Relaxed surfaces of Pd4Se (P-421c)

Miller indices refer to the conventional cell with roughly a = 5.3 Å, c = 5.7 Å. A slab's termination, or an adsorbate's site, needn't be the most stable one. Unless it was free, the lattice is the bulk crystal's, which may come from another functional.

A (102) slab (24 Pd and 6 Se atoms), relaxed in r2SCAN with the first 10 atoms held:
30
Lattice="5.272 0 0 0 11.9819 0 0 0 20.7591" pbc="T T F"
Pd 3.319 6.061 9.644
Se 2.636 1.735 9.754
Pd 3.859 11.577 9.9
Pd 4.589 3.232 9.953
Pd 4.049 8.748 10.21
Pd 1.413 10.375 10.549
Pd 1.953 3.909 10.806
Pd 1.223 7.546 10.859
Se 0 5.406 11.006
Pd 0.683 1.08 11.115
Se 2.618 6.187 7.135
Pd 3.23 10.533 7.507
Pd 3.774 4.136 7.589
Pd 4.54 7.684 7.661
Pd 3.993 1.406 7.764
Pd 1.303 2.879 8.044
Pd 1.909 8.272 8.303
Pd 1.142 0.176 8.386
Se 0.116 9.927 8.377
Pd 0.726 5.527 8.544
Pd 3.362 1.614 12.215
Pd 3.778 6.966 12.373
Se 2.752 9.196 12.382
Pd 4.545 10.851 12.456
Pd 3.939 4.262 12.715
Pd 1.357 5.735 12.995
Pd 1.904 11.439 13.098
Pd 1.138 3.005 13.17
Pd 0.594 8.59 13.252
Se 5.254 0.955 13.624

A (102) slab (24 Pd and 6 Se atoms), relaxed in r2SCAN with the first 15 atoms held:
30
Lattice="5.272 0 0 0 11.9819 0 0 0 20.7591" pbc="T T F"
Se 2.618 6.187 5.885
Pd 3.774 4.136 6.339
Pd 3.23 10.533 6.257
Pd 4.54 7.684 6.411
Pd 3.993 1.406 6.514
Pd 1.303 2.879 6.794
Pd 1.142 0.176 7.136
Pd 1.909 8.272 7.053
Se 0.116 9.927 7.127
Pd 0.726 5.527 7.294
Pd 3.319 6.061 8.394
Se 2.636 1.735 8.504
Pd 4.589 3.232 8.703
Pd 3.859 11.577 8.65
Pd 4.049 8.748 8.96
Pd 1.406 10.214 9.249
Pd 1.947 3.968 9.502
Pd 1.18 7.37 9.486
Pd 0.653 1.07 9.854
Se 5.18 5.371 9.914
Pd 3.333 1.612 10.957
Pd 3.664 6.949 11.13
Se 2.782 9.22 11.147
Pd 4.539 10.888 11.192
Pd 3.816 4.237 11.552
Pd 1.29 5.739 11.827
Pd 0.559 8.569 11.794
Pd 1.881 11.437 11.798
Pd 1.106 3.02 11.862
Se 5.242 0.977 12.367

A (102) slab with O added as an adsorbate (1 O, 24 Pd and 6 Se atoms), relaxed in r2SCAN with the first 15 atoms held:
31
Lattice="5.272 0 0 0 11.9819 0 0 0 20.7591" pbc="T T F"
Se 2.618 6.187 5.885
Pd 3.774 4.136 6.339
Pd 3.23 10.533 6.257
Pd 4.54 7.684 6.411
Pd 3.993 1.406 6.514
Pd 1.303 2.879 6.794
Pd 1.142 0.176 7.136
Pd 1.909 8.272 7.053
Se 0.116 9.927 7.127
Pd 0.726 5.527 7.294
Pd 3.319 6.061 8.394
Se 2.636 1.735 8.504
Pd 4.589 3.232 8.703
Pd 3.859 11.577 8.65
Pd 4.049 8.748 8.96
Pd 1.393 10.243 9.238
Pd 1.936 3.926 9.533
Pd 1.213 7.425 9.542
Se 5.204 5.384 9.839
Pd 0.654 1.139 9.888
Pd 3.374 1.609 10.948
Pd 3.764 7.003 11.122
Se 2.733 9.21 11.108
Pd 4.555 10.816 11.17
Pd 3.91 4.292 11.563
Pd 1.362 5.785 11.811
Pd 1.882 11.45 11.773
Pd 0.601 8.554 11.937
Pd 1.176 2.878 12.064
Se 5.177 0.867 12.413
O 2.309 4.336 12.815

A (102) slab with O added as an adsorbate (1 O, 24 Pd and 6 Se atoms), relaxed in r2SCAN with the first 15 atoms held:
31
Lattice="5.272 0 0 0 11.9819 0 0 0 20.7591" pbc="T T F"
Se 2.618 6.187 5.885
Pd 3.774 4.136 6.339
Pd 3.23 10.533 6.257
Pd 4.54 7.684 6.411
Pd 3.993 1.406 6.514
Pd 1.303 2.879 6.794
Pd 1.142 0.176 7.136
Pd 1.909 8.272 7.053
Se 0.116 9.927 7.127
Pd 0.726 5.527 7.294
Pd 3.319 6.061 8.394
Se 2.636 1.735 8.504
Pd 4.589 3.232 8.703
Pd 3.859 11.577 8.65
Pd 4.049 8.748 8.96
Pd 1.407 10.244 9.227
Pd 1.931 3.944 9.466
Pd 1.204 7.426 9.534
Pd 0.708 1.04 9.883
Se 5.194 5.392 9.88
Pd 3.403 1.511 11.057
Se 2.733 9.121 11.07
Pd 3.732 6.95 11.165
Pd 4.558 10.746 11.177
Pd 3.772 4.257 11.516
Pd 1.338 5.724 11.808
Pd 1.923 11.344 11.774
Pd 0.868 3.021 11.867
Pd 0.608 8.491 11.962
Se 0.043 0.746 12.429
O 2.738 2.857 12.496

A (102) slab (24 Pd and 6 Se atoms), relaxed in HSE06+D4 with the first 15 atoms held:
30
Lattice="5.272 0 0 0 11.9819 0 0 0 20.7591" pbc="T T F"
Se 2.618 6.187 5.885
Pd 3.774 4.136 6.339
Pd 3.23 10.533 6.257
Pd 4.54 7.684 6.411
Pd 3.993 1.406 6.514
Pd 1.303 2.879 6.794
Pd 1.142 0.176 7.136
Pd 1.909 8.272 7.053
Se 0.116 9.927 7.127
Pd 0.726 5.527 7.294
Pd 3.319 6.061 8.394
Se 2.636 1.735 8.504
Pd 4.589 3.232 8.703
Pd 3.859 11.577 8.65
Pd 4.049 8.748 8.96
Pd 1.403 10.195 9.191
Pd 1.936 3.945 9.432
Pd 1.171 7.388 9.5
Pd 0.688 1.013 9.788
Se 5.227 5.379 9.796
Pd 3.356 1.57 10.867
Se 2.761 9.198 10.992
Pd 3.713 6.96 11.083
Pd 4.583 10.77 11.138
Pd 3.883 4.243 11.414
Pd 1.285 5.683 11.742
Pd 1.084 2.943 11.776
Pd 1.927 11.364 11.764
Pd 0.683 8.531 11.908
Se 5.264 0.885 12.183

A (102) slab with O added as an adsorbate (1 O, 24 Pd and 6 Se atoms), relaxed in HSE06+D4 with the first 15 atoms held:
31
Lattice="5.272 0 0 0 11.9819 0 0 0 20.7591" pbc="T T F"
Se 2.618 6.187 5.885
Pd 3.774 4.136 6.339
Pd 3.23 10.533 6.257
Pd 4.54 7.684 6.411
Pd 3.993 1.406 6.514
Pd 1.303 2.879 6.794
Pd 1.142 0.176 7.136
Pd 1.909 8.272 7.053
Se 0.116 9.927 7.127
Pd 0.726 5.527 7.294
Pd 3.319 6.061 8.394
Se 2.636 1.735 8.504
Pd 4.589 3.232 8.703
Pd 3.859 11.577 8.65
Pd 4.049 8.748 8.96
Pd 1.386 10.22 9.188
Pd 1.914 3.888 9.502
Pd 1.209 7.437 9.553
Se 5.242 5.401 9.717
Pd 0.687 1.08 9.806
Pd 3.406 1.607 10.859
Se 2.723 9.202 10.964
Pd 3.84 7.038 11.073
Pd 4.625 10.683 11.122
Pd 3.993 4.321 11.414
Pd 1.486 5.708 11.684
Pd 1.966 11.401 11.716
Pd 0.76 8.5 12.027
Pd 1.208 2.782 12.053
Se 5.204 0.774 12.217
O 2.376 4.271 12.637
